Relaxed crystal structures

ZnThN2 (R-3m), relaxed in r2SCAN:
{"group": "R-3m", "cell": {"a": 3.819, "c": 17.322}, "sites": [["Zn", "3a", 0, 0, 0], ["Th", "3b", 0, 0, 0.5], ["N", "6c", 0, 0, 0.1043]]}

CdThN2 (R-3m), relaxed in r2SCAN:
{"group": "R-3m", "cell": {"a": 3.818, "c": 18.634}, "sites": [["Cd", "3a", 0, 0, 0], ["Th", "3b", 0, 0, 0.5], ["N", "6c", 0, 0, 0.1088]]}

ZnThN2 (P63/mmc), relaxed in r2SCAN:
{"group": "P6_3/mmc", "cell": {"a": 3.819, "c": 11.557}, "sites": [["Th", "2a", 0, 0, 0], ["Zn", "2c", "1/3", "2/3", 0.25], ["N", "4f", "1/3", "2/3", 0.0936]]}
